Relaxed structures: Ba2OsBiO6

In Ba2OsBiO6, every Ba atom was replaced by Ca or Sr. Each began in the structure of Ba2OsBiO6, and the atoms and the lattice relaxed within its symmetry.

Ba2OsBiO6 (R-3), spin-polarized, relaxed in PBEsol (VASP):
{"group": "R-3", "cell": {"a": 6.034, "c": 14.441}, "sites": [["Ba", "6c", 0, 0, 0.2522], ["Bi", "3a", 0, 0, 0], ["O", "18f", 0.0298, 0.461, 0.2451], ["Os", "3b", 0, 0, 0.5]]}

Ba2OsBiO6 (R-3), spin-polarized, relaxed in LDA (SIESTA):
{"group": "R-3", "cell": {"a": 6.018, "c": 14.276}, "sites": [["Ba", "6c", 0, 0, 0.2525], ["Bi", "3a", 0, 0, 0], ["O", "18f", 0.0331, 0.46, 0.2451], ["Os", "3b", 0, 0, 0.5]]}

Ca2OsBiO6 (R-3), spin-polarized, relaxed in PBEsol (VASP):
{"group": "R-3", "cell": {"a": 5.862, "c": 13.781}, "sites": [["Bi", "3a", 0, 0, 0], ["Ca", "6c", 0, 0, 0.2766], ["O", "18f", 0.0287, 0.2856, 0.5843], ["Os", "3b", 0, 0, 0.5]]}

Sr2OsBiO6 (R-3), spin-polarized, relaxed in PBEsol (VASP) (doubtful: two programs disagree under PBEsol):
{"group": "R-3", "cell": {"a": 5.985, "c": 13.906}, "sites": [["Bi", "3a", 0, 0, 0], ["O", "18f", 0.0385, 0.4314, 0.2484], ["Os", "3b", 0, 0, 0.5], ["Sr", "6c", 0, 0, 0.2611]]}

Sr2OsBiO6 (R-3), spin-polarized, relaxed in LDA (SIESTA):
{"group": "R-3", "cell": {"a": 5.973, "c": 13.615}, "sites": [["Bi", "3a", 0, 0, 0], ["O", "18f", 0.0435, 0.4298, 0.2489], ["Os", "3b", 0, 0, 0.5], ["Sr", "6c", 0, 0, 0.2606]]}

Sr2OsBiO6 (R-3), held on the lattice of Ba2OsBiO6, spin-polarized, relaxed in r2SCAN (VASP):
{"group": "R-3", "cell": {"a": 6.053, "c": 14.609}, "sites": [["Bi", "3a", 0, 0, 0], ["O", "18f", 0.0385, 0.4383, 0.2472], ["Os", "3b", 0, 0, 0.5], ["Sr", "6c", 0, 0, 0.2625]]}

Sr2OsBiO6 (R-3), held on the lattice of Ba2OsBiO6, spin-polarized, relaxed in PBEsol (VASP):
{"group": "R-3", "cell": {"a": 6.034, "c": 14.441}, "sites": [["Bi", "3a", 0, 0, 0], ["O", "18f", 0.0407, 0.4356, 0.248], ["Os", "3b", 0, 0, 0.5], ["Sr", "6c", 0, 0, 0.265]]}
